Relaxed crystal structures

Al4V2O11 (P321), relaxed in r2SCAN+D4:
{"group": "P321", "cell": {"a": 4.807, "c": 9.237}, "sites": [["Al", "2c", 0, 0, 0.1368], ["Al", "2d", "1/3", "2/3", 0.1027], ["V", "2d", "1/3", "2/3", 0.6992], ["O", "2d", "1/3", "2/3", 0.5293], ["O", "3e", 0.31, 0, 0], ["O", "6g", 0.3256, 0.3433, 0.2307]]}

Al2Ge4O11 (P-1), relaxed in r2SCAN+D4:
{"group": "P-1", "cell": {"a": 5.276, "b": 5.292, "c": 9.483, "alpha": 85.12, "beta": 79.11, "gamma": 61.82}, "sites": [["Al", "2i", 0.1868, 0.185, -0.0004], ["Ge", "2i", 0.2455, 0.5101, 0.6975], ["Ge", "2i", 0.3978, 0.1372, 0.307], ["O", "1a", 0, 0, 0], ["O", "2i", 0.0372, 0.2251, 0.3812], ["O", "2i", 0.1028, 0.4937, 0.8784], ["O", "2i", 0.3618, 0.1781, 0.6181], ["O", "2i", 0.5478, 0.5699, 0.6706], ["O", "2i", 0.4509, 0.0578, 0.1237]]}

Al4O3(AsO4)2 (P-1), relaxed in r2SCAN+D4:
{"group": "P-1", "cell": {"a": 5.301, "b": 5.292, "c": 9.283, "alpha": 84.93, "beta": 78.57, "gamma": 61.88}, "sites": [["Al", "2i", 0.2073, 0.1637, -0.0032], ["As", "2i", 0.2436, 0.4982, 0.6932], ["Al", "2i", 0.3989, 0.1487, 0.3117], ["O", "1a", 0, 0, 0], ["O", "2i", 0.0296, 0.2573, 0.3843], ["O", "2i", 0.1096, 0.4855, 0.8755], ["O", "2i", 0.3638, 0.1777, 0.6158], ["O", "2i", 0.5215, 0.5719, 0.669], ["O", "2i", 0.4459, 0.0665, 0.1278]]}

Ga4O3(AsO4)2 (P1), relaxed in r2SCAN+D4:
{"group": "P1", "cell": {"a": 5.434, "b": 5.413, "c": 8.974, "alpha": 85.76, "beta": 79.41, "gamma": 62.57}, "sites": [["Ga", "1a", 0.21, 0.163, 0.997], ["Ga", "1a", 0.7938, 0.8443, 0.006], ["As", "1a", 0.2515, 0.4932, 0.6837], ["As", "1a", 0.7478, 0.5011, 0.3145], ["Ga", "1a", 0.385, 0.1574, 0.3404], ["Ga", "1a", 0.6203, 0.8418, 0.6631], ["O", "1a", 0.0597, 0.9349, 0.0165], ["O", "1a", 0.0058, 0.2519, 0.395], ["O", "1a", 0.999, 0.7414, 0.5993], ["O", "1a", 0.0953, 0.4737, 0.863], ["O", "1a", 0.8724, 0.5109, 0.1273], ["O", "1a", 0.3621, 0.1831, 0.594], ["O", "1a", 0.6482, 0.8104, 0.4006], ["O", "1a", 0.5329, 0.5472, 0.674], ["O", "1a", 0.4582, 0.4583, 0.3419], ["O", "1a", 0.4523, 0.0834, 0.136], ["O", "1a", 0.5644, 0.9546, 0.8598]]}

Al4V2O11 (P-1), relaxed in r2SCAN+D4:
{"group": "P-1", "cell": {"a": 5.371, "b": 5.347, "c": 9.374, "alpha": 84.28, "beta": 78.88, "gamma": 61.46}, "sites": [["Al", "2i", 0.2071, 0.1614, 0.9955], ["V", "2i", 0.2453, 0.5015, 0.6929], ["Al", "2i", 0.3981, 0.1445, 0.3084], ["O", "1a", 0, 0, 0], ["O", "2i", 0.035, 0.2484, 0.3816], ["O", "2i", 0.1126, 0.4833, 0.8751], ["O", "2i", 0.3643, 0.1794, 0.6176], ["O", "2i", 0.5187, 0.5838, 0.6722], ["O", "2i", 0.4449, 0.068, 0.1259]]}

AlVO4 (P3121), relaxed in r2SCAN+D4:
{"group": "P3_121", "cell": {"a": 5.201, "c": 11.422}, "sites": [["Al", "3a", 0.459, 0, "1/3"], ["V", "3b", 0.4584, 0, "5/6"], ["O", "6c", 0.4138, 0.2871, 0.3898], ["O", "6c", 0.4119, 0.2797, 0.8861]]}

Ga4O3(AsO4)2 (P1), relaxed in r2SCAN+D4:
{"group": "P1", "cell": {"a": 5.405, "b": 5.301, "c": 9.609, "alpha": 98.08, "beta": 93.48, "gamma": 62.66}, "sites": [["Ga", "1a", 0.209, 0.162, 0.997], ["Ga", "1a", 0.806, 0.8353, 0.0017], ["As", "1a", 0.1382, 0.3846, 0.6916], ["As", "1a", 0.8701, 0.5963, 0.3023], ["Ga", "1a", 0.5189, 0.2506, 0.2973], ["Ga", "1a", 0.5001, 0.7422, 0.6957], ["O", "1a", 0.085, 0.9191, 0.0243], ["O", "1a", 0.1705, 0.3668, 0.3701], ["O", "1a", 0.8471, 0.6153, 0.6175], ["O", "1a", 0.051, 0.4332, 0.866], ["O", "1a", 0.9069, 0.5363, 0.1221], ["O", "1a", 0.2191, 0.0478, 0.6206], ["O", "1a", 0.8003, 0.9345, 0.3641], ["O", "1a", 0.4136, 0.4422, 0.6707], ["O", "1a", 0.5998, 0.5497, 0.3469], ["O", "1a", 0.5037, 0.1452, 0.1119], ["O", "1a", 0.5235, 0.9001, 0.8721]]}

Ga4V2O11 (R32), relaxed in r2SCAN+D4:
{"group": "R32", "cell": {"a": 4.973, "c": 27.175}, "sites": [["Ga", "6c", 0, 0, 0.0501], ["Ga", "6c", 0, 0, 0.3677], ["V", "6c", 0, 0, 0.2291], ["O", "6c", 0, 0, 0.1712], ["O", "9d", 0.3083, 0, 0], ["O", "18f", 0.3392, 0.3495, 0.0809]]}

Al4O3(AsO4)2 (R32), relaxed in r2SCAN+D4:
{"group": "R32", "cell": {"a": 4.76, "c": 26.598}, "sites": [["Al", "6c", 0, 0, 0.048], ["Al", "6c", 0, 0, 0.368], ["As", "6c", 0, 0, 0.2252], ["O", "6c", 0, 0, 0.1654], ["O", "9d", 0.3081, 0, 0], ["O", "18f", 0.343, 0.347, 0.0789]]}

Al4V2O11 (R32), relaxed in r2SCAN+D4:
{"group": "R32", "cell": {"a": 4.81, "c": 27.256}, "sites": [["Al", "6c", 0, 0, 0.0466], ["Al", "6c", 0, 0, 0.3678], ["V", "6c", 0, 0, 0.2314], ["O", "6c", 0, 0, 0.1738], ["O", "9d", 0.3095, 0, 0], ["O", "18f", 0.3273, 0.3449, 0.078]]}
